Relaxed structures from a DFT study of S substituting for Si at the (103)[010] symmetric tilt grain boundary in C11b WSi2

They can include metastable forms and reference structures, such as a clean host or a free molecule. Learned potentials proposed many of the starting structures, and made any amorphous part.

A periodic cell (SSi139W70), relaxed in r2SCAN with the first 15 atoms held:
210
Lattice="8.029 -6.1993 0 8.029 6.1993 0 0 0 28.3494" pbc="T T T"
Si 8.029 -5.702 0
W 6.423 -3.681 0
W 9.635 -3.681 0
Si 4.817 -1.635 0
Si 8.029 -1.635 0
Si 11.241 -1.635 0
Si 3.212 0.497 0
Si 6.423 0.497 0
Si 9.635 0.497 0
Si 12.846 0.497 0
W 4.817 2.518 0
W 8.029 2.518 0
W 11.241 2.518 0
Si 6.423 4.564 0
Si 9.635 4.564 0
Si 8.029 -4.106 2.026
Si 3.212 -2.024 2.023
Si 6.423 -2.024 2.023
Si 9.635 -2.024 2.023
Si 12.846 -2.024 2.023
W 1.605 0.032 2.038
W 4.817 0.031 2.039
W 8.028 0.031 2.039
W 11.24 0.031 2.039
W 14.451 0.031 2.039
Si 3.212 2.093 2.026
Si 6.423 2.093 2.026
Si 9.635 2.093 2.026
Si 12.847 2.093 2.026
Si 8.029 4.175 2.023
W 4.817 -2.452 4.046
W 8.029 -2.452 4.047
W 11.24 -2.452 4.048
Si 3.212 -0.396 4.043
Si 6.424 -0.396 4.043
Si 9.635 -0.396 4.044
Si 12.846 -0.396 4.043
W 6.423 3.748 4.046
W 9.635 3.747 4.046
Si 8.029 5.804 4.043
Si 6.423 -4.511 4.057
Si 9.635 -4.511 4.057
Si 4.818 1.688 4.057
Si 8.029 1.687 4.057
Si 11.241 1.687 4.057
W 8.028 -4.945 6.068
Si 6.423 -2.885 6.058
Si 9.635 -2.883 6.058
Si 1.606 -0.806 6.077
Si 4.819 -0.805 6.075
Si 8.029 -0.805 6.077
Si 11.24 -0.805 6.077
Si 14.451 -0.805 6.075
W 3.212 1.255 6.068
W 6.424 1.254 6.067
W 9.634 1.253 6.069
W 12.845 1.254 6.067
Si 4.817 3.315 6.058
Si 8.03 3.315 6.055
Si 11.239 3.315 6.055
Si 4.811 -3.295 8.094
Si 8.026 -3.298 8.097
Si 11.243 -3.298 8.097
W 3.215 -1.237 8.082
W 6.422 -1.237 8.086
W 9.635 -1.237 8.09
W 12.847 -1.237 8.086
Si 1.605 0.822 8.076
Si 4.819 0.822 8.078
Si 8.029 0.822 8.081
Si 11.24 0.822 8.081
Si 14.45 0.822 8.078
Si 6.43 2.904 8.094
Si 9.635 2.901 8.1
W 8.025 4.962 8.082
Si 8.031 -5.799 10.107
W 6.418 -3.73 10.105
W 9.634 -3.728 10.107
Si 4.818 -1.67 10.101
Si 8.03 -1.669 10.104
Si 11.238 -1.669 10.104
Si 3.208 0.4 10.108
Si 6.429 0.413 10.114
Si 9.634 0.417 10.116
Si 12.84 0.413 10.113
W 4.822 2.469 10.105
W 8.03 2.474 10.112
W 11.239 2.473 10.112
Si 6.421 4.529 10.101
Si 9.634 4.533 10.098
Si 7.98 -4.137 12.079
Si 3.21 -2.066 12.142
Si 6.412 -2.069 12.139
Si 12.857 -2.069 12.139
W 1.606 -0.006 12.076
W 4.816 -0.017 12.122
W 8.031 -0.01 12.117
W 11.238 -0.011 12.117
W 14.453 -0.017 12.122
Si 6.427 2.04 12.144
Si 9.634 2.042 12.146
Si 12.842 2.04 12.144
Si 3.26 2.062 12.079
Si 8.03 4.134 12.142
Si 9.634 -2.086 12.153
S 9.635 -4.742 14.175
Si 6.436 -4.564 14.175
W 4.821 -2.51 14.175
W 8.022 -2.522 14.175
W 11.247 -2.522 14.175
Si 3.26 -0.476 14.175
Si 6.448 -0.491 14.175
Si 9.634 -0.482 14.175
Si 12.82 -0.492 14.175
Si 4.805 1.636 14.175
Si 8.031 1.641 14.175
Si 11.239 1.641 14.175
W 6.42 3.69 14.175
W 9.635 3.727 14.175
Si 7.979 5.724 14.175
Si 3.21 -2.066 16.208
Si 6.412 -2.069 16.211
Si 9.634 -2.086 16.197
Si 12.857 -2.069 16.211
W 4.816 -0.017 16.228
W 8.031 -0.011 16.233
W 11.239 -0.011 16.233
W 14.454 -0.017 16.229
Si 6.427 2.04 16.206
Si 9.634 2.042 16.204
Si 12.842 2.04 16.206
Si 8.03 4.133 16.208
Si 7.98 -4.138 16.27
W 1.606 -0.007 16.273
Si 3.26 2.062 16.27
Si 8.032 -5.799 18.242
W 6.418 -3.731 18.245
W 9.635 -3.728 18.243
Si 4.818 -1.671 18.249
Si 8.03 -1.669 18.246
Si 11.239 -1.669 18.246
Si 3.209 0.4 18.242
Si 6.429 0.412 18.236
Si 9.635 0.417 18.234
Si 12.841 0.412 18.237
W 4.823 2.469 18.244
W 8.031 2.473 18.238
W 11.239 2.473 18.238
Si 6.422 4.529 18.249
Si 9.634 4.533 18.252
Si 4.811 -3.295 20.255
Si 8.026 -3.298 20.253
Si 11.244 -3.298 20.252
W 3.216 -1.237 20.268
W 6.422 -1.237 20.264
W 9.635 -1.238 20.26
W 12.848 -1.237 20.264
Si 1.606 0.822 20.273
Si 4.819 0.821 20.272
Si 8.03 0.822 20.269
Si 11.24 0.822 20.269
Si 14.45 0.821 20.272
Si 6.43 2.904 20.255
Si 9.635 2.901 20.25
W 8.025 4.962 20.268
W 8.028 -4.944 22.281
Si 6.423 -2.884 22.292
Si 9.635 -2.883 22.292
Si 1.606 -0.806 22.273
Si 4.819 -0.805 22.274
Si 8.029 -0.804 22.272
Si 11.24 -0.804 22.272
Si 14.451 -0.805 22.275
W 3.212 1.255 22.281
W 6.424 1.254 22.282
W 9.635 1.253 22.281
W 12.845 1.254 22.282
Si 4.817 3.315 22.292
Si 8.03 3.315 22.294
Si 11.24 3.315 22.294
Si 6.423 -4.511 24.292
Si 9.635 -4.511 24.292
W 4.817 -2.452 24.303
W 8.029 -2.452 24.302
W 11.24 -2.452 24.302
Si 3.212 -0.396 24.307
Si 6.424 -0.396 24.306
Si 9.635 -0.396 24.305
Si 12.846 -0.396 24.306
Si 4.818 1.688 24.292
Si 8.03 1.688 24.292
Si 11.241 1.688 24.292
W 6.423 3.748 24.303
W 9.635 3.748 24.304
Si 8.029 5.804 24.307
Si 8.029 -4.106 26.324
Si 3.212 -2.024 26.326
Si 6.424 -2.024 26.327
Si 9.635 -2.024 26.326
Si 12.847 -2.024 26.326
W 1.605 0.032 26.311
W 4.817 0.032 26.31
W 8.029 0.032 26.31
W 11.24 0.031 26.311
W 14.452 0.032 26.31
Si 3.212 2.093 26.323
Si 6.423 2.093 26.323
Si 9.635 2.093 26.324
Si 12.847 2.093 26.323
Si 8.029 4.175 26.327

A periodic cell (SSi139W70), relaxed in r2SCAN with the first 15 atoms held:
210
Lattice="8.029 -6.1993 0 8.029 6.1993 0 0 0 28.3494" pbc="T T T"
Si 8.029 -5.702 0
W 6.423 -3.681 0
W 9.635 -3.681 0
Si 4.817 -1.635 0
Si 8.029 -1.635 0
Si 11.241 -1.635 0
Si 3.212 0.497 0
Si 6.423 0.497 0
Si 9.635 0.497 0
Si 12.846 0.497 0
W 4.817 2.518 0
W 8.029 2.518 0
W 11.241 2.518 0
Si 6.423 4.564 0
Si 9.635 4.564 0
Si 8.029 -4.108 2.026
Si 3.211 -2.025 2.024
Si 6.423 -2.025 2.023
Si 9.635 -2.025 2.023
Si 12.847 -2.025 2.023
W 1.605 0.03 2.042
W 4.816 0.03 2.041
W 8.028 0.03 2.041
W 11.239 0.03 2.042
W 14.451 0.03 2.041
Si 3.211 2.092 2.026
Si 6.423 2.092 2.026
Si 9.635 2.092 2.026
Si 12.846 2.092 2.026
Si 8.029 4.175 2.023
W 4.817 -2.454 4.049
W 8.029 -2.454 4.049
W 11.24 -2.454 4.049
Si 3.21 -0.397 4.045
Si 6.422 -0.398 4.044
Si 9.634 -0.398 4.043
Si 12.847 -0.398 4.044
W 6.423 3.745 4.049
W 9.634 3.745 4.05
Si 8.03 5.802 4.045
Si 6.424 -4.513 4.059
Si 9.635 -4.514 4.06
Si 4.816 1.686 4.059
Si 8.029 1.686 4.059
Si 11.241 1.686 4.059
W 8.03 -4.947 6.074
Si 6.422 -2.888 6.058
Si 9.634 -2.886 6.057
Si 1.605 -0.807 6.079
Si 4.81 -0.806 6.074
Si 8.026 -0.808 6.075
Si 11.243 -0.808 6.075
Si 14.459 -0.806 6.074
W 9.634 1.249 6.073
W 3.21 1.252 6.074
W 6.422 1.251 6.071
W 12.847 1.251 6.071
Si 4.817 3.312 6.058
Si 8.029 3.312 6.059
Si 11.24 3.312 6.059
Si 4.815 -3.303 8.101
Si 8.035 -3.307 8.106
Si 11.234 -3.307 8.106
W 3.209 -1.24 8.092
W 6.415 -1.24 8.082
W 9.634 -1.242 8.087
W 12.854 -1.24 8.082
Si 1.605 0.825 8.093
Si 4.816 0.818 8.082
Si 8.027 0.818 8.078
Si 11.242 0.818 8.078
Si 14.452 0.818 8.082
Si 6.425 2.897 8.101
Si 9.634 2.899 8.102
W 8.031 4.959 8.092
Si 8.034 -5.789 10.116
W 6.425 -3.737 10.118
W 9.634 -3.718 10.139
Si 4.813 -1.677 10.104
Si 7.986 -1.655 10.059
Si 11.282 -1.655 10.059
Si 3.205 0.41 10.116
Si 6.422 0.406 10.114
Si 9.634 0.406 10.097
Si 12.847 0.406 10.114
W 4.815 2.463 10.118
W 8.028 2.462 10.117
W 11.241 2.462 10.116
Si 6.426 4.522 10.103
Si 9.634 4.518 10.108
Si 3.21 -2.084 12.147
Si 6.415 -2.088 12.139
Si 12.854 -2.088 12.139
W 1.606 -0.014 12.123
W 4.827 -0.026 12.121
W 8.035 -0.036 12.094
W 11.235 -0.035 12.094
W 14.442 -0.026 12.121
Si 6.431 2.025 12.146
Si 9.634 2.026 12.148
Si 12.838 2.025 12.146
Si 8.03 4.115 12.147
Si 7.983 -4.211 12.162
S 9.634 -2.054 12.173
Si 3.257 1.988 12.162
W 8.053 -2.491 14.147
W 11.216 -2.492 14.148
Si 6.41 -4.564 14.184
Si 9.634 -4.571 14.18
W 4.825 -2.509 14.176
Si 3.215 -0.486 14.178
Si 6.424 -0.473 14.18
Si 12.844 -0.472 14.18
Si 4.83 1.636 14.184
Si 8.021 1.632 14.176
Si 11.249 1.631 14.176
W 6.416 3.69 14.176
W 9.635 3.688 14.177
Si 8.024 5.714 14.178
Si 9.634 -0.423 14.274
Si 8.026 -4.153 16.203
Si 3.212 -2.076 16.21
Si 6.422 -2.071 16.211
Si 9.634 -2.065 16.225
Si 12.847 -2.071 16.211
W 1.606 -0.012 16.222
W 4.814 -0.014 16.233
W 14.455 -0.014 16.233
Si 3.214 2.046 16.203
Si 6.425 2.038 16.213
Si 9.634 2.041 16.215
Si 12.844 2.038 16.214
Si 8.028 4.123 16.209
W 8.024 -0.007 16.253
W 11.246 -0.007 16.254
Si 8.029 -5.788 18.231
W 6.426 -3.728 18.234
W 9.635 -3.729 18.228
Si 4.816 -1.672 18.247
Si 3.211 0.411 18.231
Si 6.417 0.415 18.243
Si 9.635 0.41 18.248
Si 12.852 0.415 18.243
W 4.815 2.472 18.233
W 8.028 2.47 18.239
W 11.241 2.47 18.239
Si 6.424 4.528 18.247
Si 9.634 4.528 18.245
Si 8.027 -1.669 18.253
Si 11.242 -1.669 18.254
Si 4.817 -3.297 20.249
Si 8.03 -3.297 20.248
Si 11.24 -3.297 20.248
Si 6.423 2.902 20.249
Si 9.635 2.902 20.248
W 3.211 -1.236 20.26
W 6.421 -1.236 20.264
W 9.635 -1.236 20.266
W 12.849 -1.236 20.264
Si 1.606 0.823 20.266
Si 4.815 0.824 20.268
Si 8.028 0.823 20.271
Si 11.241 0.823 20.271
Si 14.454 0.824 20.268
W 8.03 4.964 20.26
W 8.029 -4.944 22.279
Si 6.423 -2.883 22.291
Si 9.635 -2.883 22.292
Si 1.606 -0.804 22.27
Si 4.817 -0.804 22.272
Si 8.028 -0.803 22.273
Si 11.241 -0.803 22.273
Si 14.453 -0.804 22.272
W 3.211 1.256 22.279
W 6.422 1.255 22.279
W 9.635 1.255 22.28
W 12.847 1.255 22.279
Si 4.817 3.316 22.291
Si 8.029 3.316 22.29
Si 11.24 3.316 22.29
Si 6.424 -4.511 24.291
Si 9.635 -4.51 24.291
W 4.817 -2.451 24.301
W 8.029 -2.451 24.302
W 11.241 -2.451 24.302
Si 3.212 -0.395 24.304
Si 6.423 -0.395 24.305
Si 9.635 -0.395 24.305
Si 12.847 -0.395 24.305
Si 4.817 1.689 24.291
Si 8.029 1.689 24.291
Si 11.241 1.689 24.291
W 6.423 3.748 24.301
W 9.635 3.749 24.301
Si 8.029 5.805 24.304
Si 8.029 -4.106 26.323
Si 3.212 -2.023 26.325
Si 6.424 -2.023 26.326
Si 9.635 -2.023 26.326
Si 12.847 -2.023 26.326
W 1.606 0.032 26.309
W 4.817 0.032 26.309
W 8.029 0.032 26.309
W 11.241 0.032 26.309
W 14.452 0.032 26.309
Si 3.212 2.093 26.322
Si 6.424 2.093 26.323
Si 9.635 2.093 26.322
Si 12.847 2.093 26.322
Si 8.03 4.176 26.325

A periodic cell (SSi139W70), relaxed in r2SCAN with the first 15 atoms held:
210
Lattice="8.029 -6.1993 0 8.029 6.1993 0 0 0 28.3494" pbc="T T T"
Si 8.029 -5.702 0
W 6.423 -3.681 0
W 9.635 -3.681 0
Si 4.817 -1.635 0
Si 8.029 -1.635 0
Si 11.241 -1.635 0
Si 3.212 0.497 0
Si 6.423 0.497 0
Si 9.635 0.497 0
Si 12.846 0.497 0
W 4.817 2.518 0
W 8.029 2.518 0
W 11.241 2.518 0
Si 6.423 4.564 0
Si 9.635 4.564 0
Si 8.029 -4.106 2.025
Si 3.211 -2.023 2.023
Si 6.423 -2.023 2.023
Si 9.635 -2.023 2.023
Si 12.846 -2.023 2.023
W 1.605 0.032 2.041
W 4.816 0.032 2.042
W 8.028 0.031 2.042
W 11.239 0.032 2.042
W 14.451 0.032 2.041
Si 3.211 2.093 2.026
Si 6.423 2.093 2.026
Si 9.634 2.093 2.026
Si 12.846 2.094 2.026
Si 8.029 4.176 2.022
W 4.817 -2.451 4.049
W 11.24 -2.451 4.049
Si 3.212 -0.395 4.043
Si 6.423 -0.395 4.045
Si 9.634 -0.395 4.045
Si 12.846 -0.395 4.043
W 6.423 3.748 4.048
W 9.635 3.748 4.048
Si 8.029 5.805 4.043
Si 6.422 -4.51 4.057
Si 9.635 -4.51 4.057
W 8.029 -2.452 4.051
Si 4.818 1.689 4.057
Si 8.029 1.688 4.059
Si 11.24 1.689 4.057
W 8.029 -4.943 6.072
Si 6.423 -2.883 6.058
Si 9.634 -2.882 6.058
Si 1.607 -0.805 6.075
Si 4.817 -0.803 6.075
Si 8.028 -0.803 6.08
Si 11.24 -0.803 6.075
Si 14.45 -0.805 6.075
W 3.211 1.255 6.071
W 6.423 1.253 6.073
W 9.634 1.253 6.074
W 12.847 1.255 6.071
Si 4.817 3.316 6.057
Si 8.028 3.313 6.055
Si 11.239 3.316 6.057
Si 4.811 -3.293 8.094
Si 8.029 -3.297 8.099
Si 11.246 -3.293 8.094
W 3.215 -1.235 8.085
W 6.421 -1.239 8.093
W 9.636 -1.239 8.093
W 12.842 -1.235 8.085
Si 1.61 0.825 8.074
Si 4.817 0.823 8.083
Si 8.028 0.826 8.085
Si 11.24 0.823 8.083
Si 14.447 0.825 8.074
Si 6.421 2.901 8.102
Si 9.636 2.901 8.102
W 8.029 4.956 8.081
Si 8.028 -5.843 10.055
W 6.447 -3.727 10.134
W 9.61 -3.728 10.134
Si 4.816 -1.671 10.102
Si 11.24 -1.671 10.102
Si 8.028 -1.644 10.096
Si 3.21 0.406 10.113
Si 6.418 0.42 10.122
Si 9.639 0.42 10.122
Si 12.846 0.406 10.113
W 4.807 2.471 10.114
W 8.028 2.472 10.12
W 11.25 2.471 10.114
Si 6.412 4.523 10.101
Si 9.645 4.523 10.101
S 8.028 -4.154 12.046
Si 3.204 -2.063 12.147
Si 12.853 -2.062 12.147
Si 6.378 -2.03 12.138
Si 9.679 -2.03 12.138
W 1.61 0.005 12.09
W 4.813 -0.004 12.12
W 8.028 -0.014 12.133
W 11.243 -0.004 12.12
W 14.447 0.005 12.09
Si 3.218 2.047 12.154
Si 6.421 2.048 12.15
Si 9.636 2.048 12.15
Si 12.839 2.047 12.154
Si 8.028 4.139 12.154
W 8.029 -2.527 14.15
Si 6.437 -4.609 14.213
Si 9.621 -4.609 14.213
W 4.82 -2.507 14.171
W 11.238 -2.507 14.171
Si 3.206 -0.473 14.182
Si 6.432 -0.486 14.182
Si 9.624 -0.486 14.182
Si 12.851 -0.473 14.182
Si 4.813 1.647 14.18
Si 11.245 1.647 14.18
Si 8.029 1.659 14.182
W 6.428 3.713 14.175
W 9.63 3.713 14.175
Si 8.028 5.786 14.203
Si 8.029 -4.188 16.219
Si 3.215 -2.073 16.209
Si 6.434 -2.087 16.2
Si 9.624 -2.088 16.2
Si 12.843 -2.073 16.209
W 4.827 -0.016 16.221
W 8.03 -0.018 16.223
W 11.232 -0.016 16.221
Si 3.211 2.032 16.21
Si 6.424 2.044 16.206
Si 9.633 2.044 16.206
Si 12.847 2.032 16.21
Si 8.029 4.132 16.213
W 1.611 -0.023 16.27
W 14.448 -0.023 16.27
W 6.423 -3.734 18.241
W 9.636 -3.734 18.241
Si 4.822 -1.677 18.242
Si 8.029 -1.678 18.242
Si 11.236 -1.677 18.242
Si 3.218 0.405 18.24
Si 6.426 0.409 18.23
Si 9.633 0.409 18.23
Si 12.841 0.405 18.24
W 4.817 2.464 18.234
W 8.029 2.466 18.236
W 11.242 2.464 18.234
Si 8.029 -5.793 18.253
Si 6.421 4.522 18.256
Si 9.637 4.522 18.256
Si 4.818 -3.302 20.247
Si 8.029 -3.302 20.248
Si 11.241 -3.302 20.247
Si 6.423 2.897 20.248
Si 9.636 2.897 20.248
W 3.217 -1.241 20.264
W 6.425 -1.24 20.259
W 9.634 -1.24 20.259
W 12.842 -1.241 20.265
Si 1.608 0.818 20.271
Si 4.819 0.819 20.267
Si 8.029 0.819 20.265
Si 11.239 0.819 20.267
Si 14.451 0.818 20.271
W 8.029 4.958 20.269
W 8.029 -4.948 22.281
Si 6.424 -2.887 22.289
Si 9.635 -2.887 22.289
Si 1.608 -0.808 22.273
Si 4.819 -0.808 22.271
Si 8.029 -0.807 22.27
Si 11.239 -0.808 22.271
Si 14.451 -0.808 22.273
W 3.213 1.251 22.28
W 6.424 1.252 22.279
W 9.635 1.252 22.279
W 12.846 1.252 22.28
Si 4.817 3.312 22.291
Si 8.029 3.312 22.291
Si 11.241 3.312 22.291
Si 6.424 -4.513 24.29
Si 9.636 -4.513 24.29
W 4.818 -2.454 24.302
W 8.029 -2.454 24.301
W 11.24 -2.454 24.302
Si 3.213 -0.398 24.305
Si 6.424 -0.398 24.304
Si 9.635 -0.398 24.304
Si 12.846 -0.398 24.305
Si 4.818 1.686 24.291
Si 8.03 1.686 24.29
Si 11.241 1.686 24.29
W 6.423 3.746 24.303
W 9.635 3.746 24.303
Si 8.029 5.801 24.305
Si 8.03 -4.108 26.322
Si 3.213 -2.025 26.325
Si 6.424 -2.025 26.325
Si 9.635 -2.025 26.325
Si 12.847 -2.025 26.325
W 1.606 0.03 26.31
W 4.818 0.03 26.31
W 8.029 0.03 26.309
W 11.241 0.03 26.31
W 14.452 0.03 26.311
Si 3.212 2.092 26.322
Si 6.424 2.092 26.322
Si 9.635 2.091 26.322
Si 12.847 2.092 26.322
Si 8.03 4.174 26.325

A periodic cell (SSi139W70), relaxed in r2SCAN with the first 15 atoms held:
210
Lattice="8.029 -6.1993 0 8.029 6.1993 0 0 0 28.3494" pbc="T T T"
Si 8.029 -5.702 0
W 6.423 -3.681 0
W 9.635 -3.681 0
Si 4.817 -1.635 0
Si 8.029 -1.635 0
Si 11.241 -1.635 0
Si 3.212 0.497 0
Si 6.423 0.497 0
Si 9.635 0.497 0
Si 12.846 0.497 0
W 4.817 2.518 0
W 8.029 2.518 0
W 11.241 2.518 0
Si 6.423 4.564 0
Si 9.635 4.564 0
Si 8.029 -4.107 2.026
Si 3.212 -2.024 2.023
Si 6.423 -2.024 2.023
Si 9.635 -2.025 2.023
Si 12.847 -2.024 2.023
W 1.605 0.032 2.037
W 4.817 0.032 2.038
W 8.028 0.032 2.037
W 11.24 0.032 2.037
W 14.452 0.032 2.038
Si 3.212 2.093 2.026
Si 6.423 2.093 2.026
Si 9.635 2.093 2.026
Si 12.846 2.093 2.026
Si 8.029 4.175 2.023
W 4.816 -2.452 4.045
W 8.028 -2.452 4.043
W 11.241 -2.452 4.043
Si 3.211 -0.396 4.044
Si 6.422 -0.396 4.043
Si 9.635 -0.396 4.042
Si 12.847 -0.396 4.043
W 6.424 3.748 4.045
W 9.635 3.748 4.046
Si 8.03 5.804 4.043
Si 6.424 -4.511 4.057
Si 9.635 -4.511 4.057
Si 4.817 1.688 4.057
Si 8.029 1.688 4.057
Si 11.241 1.688 4.058
W 8.029 -4.945 6.066
Si 6.421 -2.884 6.056
Si 9.635 -2.883 6.054
Si 1.606 -0.804 6.077
Si 4.815 -0.804 6.075
Si 8.027 -0.804 6.073
Si 11.242 -0.804 6.073
Si 14.455 -0.804 6.075
W 3.211 1.255 6.066
W 6.422 1.255 6.066
W 9.635 1.256 6.064
W 12.847 1.255 6.066
Si 4.819 3.316 6.056
Si 8.029 3.316 6.059
Si 11.24 3.316 6.059
Si 4.816 -3.297 8.101
Si 8.028 -3.295 8.096
Si 11.241 -3.295 8.096
W 3.21 -1.235 8.087
W 6.414 -1.236 8.078
W 9.635 -1.236 8.067
W 12.855 -1.236 8.078
Si 1.605 0.825 8.081
Si 4.815 0.825 8.081
Si 8.028 0.822 8.077
Si 11.241 0.822 8.077
Si 14.454 0.825 8.081
Si 6.425 2.902 8.101
Si 9.634 2.901 8.1
W 8.031 4.965 8.087
Si 8.032 -5.782 10.118
W 6.423 -3.728 10.114
W 9.634 -3.721 10.112
Si 4.811 -1.669 10.104
Si 8.02 -1.662 10.081
Si 11.248 -1.662 10.081
Si 3.207 0.417 10.118
Si 6.423 0.406 10.112
Si 9.634 0.402 10.095
Si 12.846 0.406 10.111
W 4.817 2.471 10.114
W 8.031 2.472 10.107
W 11.237 2.472 10.107
Si 6.429 4.53 10.104
Si 9.634 4.526 10.107
Si 8.031 -4.142 12.146
Si 3.204 -2.081 12.14
Si 6.416 -2.065 12.134
Si 12.853 -2.066 12.134
Si 9.635 -2.044 12.081
W 1.605 -0.007 12.124
W 4.799 -0.008 12.131
W 7.993 -0.008 12.055
W 11.276 -0.008 12.055
W 14.47 -0.008 12.13
Si 6.42 2.041 12.131
Si 12.849 2.041 12.131
Si 3.208 2.057 12.146
Si 8.036 4.119 12.14
Si 9.634 1.995 12.151
Si 6.411 -4.558 14.175
Si 9.634 -4.526 14.168
W 4.828 -2.503 14.175
W 8.058 -2.437 14.181
W 11.211 -2.437 14.18
Si 3.21 -0.482 14.171
Si 6.423 -0.448 14.164
Si 12.845 -0.447 14.164
Si 4.828 1.642 14.175
Si 8.007 1.651 14.164
Si 11.263 1.65 14.164
W 6.412 3.697 14.175
W 9.635 3.682 14.177
Si 8.03 5.718 14.171
S 9.633 -0.517 14.329
Si 8.022 -4.158 16.2
Si 3.213 -2.077 16.205
Si 6.42 -2.07 16.209
Si 12.848 -2.07 16.208
W 1.606 -0.011 16.211
W 4.82 -0.011 16.229
W 14.45 -0.012 16.229
Si 3.218 2.041 16.2
Si 6.429 2.032 16.211
Si 9.634 2.031 16.216
Si 12.839 2.032 16.212
Si 8.027 4.122 16.204
Si 9.635 -2.111 16.305
W 8.04 -0.016 16.275
W 11.23 -0.016 16.276
Si 8.029 -5.789 18.23
W 6.424 -3.729 18.235
W 9.635 -3.741 18.247
Si 4.815 -1.674 18.245
Si 3.211 0.41 18.23
Si 6.413 0.408 18.245
Si 12.855 0.408 18.245
W 4.816 2.47 18.235
W 8.027 2.466 18.241
W 11.242 2.466 18.241
Si 6.425 4.526 18.245
Si 9.634 4.525 18.241
Si 8.019 -1.667 18.273
Si 11.25 -1.667 18.273
Si 9.635 0.404 18.261
Si 9.635 2.899 20.249
Si 4.818 -3.299 20.251
Si 8.028 -3.301 20.255
Si 11.241 -3.301 20.255
W 3.21 -1.24 20.26
W 6.417 -1.238 20.27
W 9.635 -1.238 20.277
W 12.853 -1.238 20.27
Si 1.606 0.817 20.271
Si 4.814 0.822 20.271
Si 8.027 0.821 20.275
Si 11.242 0.821 20.275
Si 14.455 0.822 20.271
Si 6.423 2.9 20.251
W 8.03 4.959 20.26
W 8.029 -4.947 22.283
Si 6.422 -2.885 22.294
Si 9.635 -2.886 22.296
Si 1.606 -0.807 22.272
Si 4.815 -0.806 22.275
Si 8.027 -0.806 22.278
Si 11.242 -0.806 22.278
Si 14.455 -0.806 22.275
W 3.212 1.253 22.283
W 6.422 1.253 22.283
W 9.635 1.254 22.283
W 12.848 1.253 22.283
Si 4.818 3.314 22.294
Si 8.029 3.314 22.292
Si 11.24 3.314 22.292
Si 6.424 -4.512 24.293
Si 9.635 -4.512 24.294
W 4.817 -2.453 24.304
W 8.028 -2.453 24.305
W 11.241 -2.452 24.305
Si 3.211 -0.397 24.307
Si 6.422 -0.397 24.308
Si 9.635 -0.397 24.308
Si 12.847 -0.397 24.307
Si 4.817 1.687 24.293
Si 8.029 1.688 24.293
Si 11.241 1.688 24.293
W 6.424 3.747 24.304
W 9.635 3.747 24.303
Si 8.03 5.803 24.307
Si 8.029 -4.107 26.325
Si 3.212 -2.025 26.327
Si 6.423 -2.025 26.328
Si 9.635 -2.025 26.327
Si 12.847 -2.025 26.327
W 1.605 0.031 26.311
W 4.817 0.031 26.311
W 8.028 0.031 26.311
W 11.24 0.031 26.311
W 14.452 0.031 26.311
Si 3.212 2.093 26.325
Si 6.424 2.093 26.324
Si 9.635 2.093 26.324
Si 12.846 2.093 26.324
Si 8.03 4.175 26.327
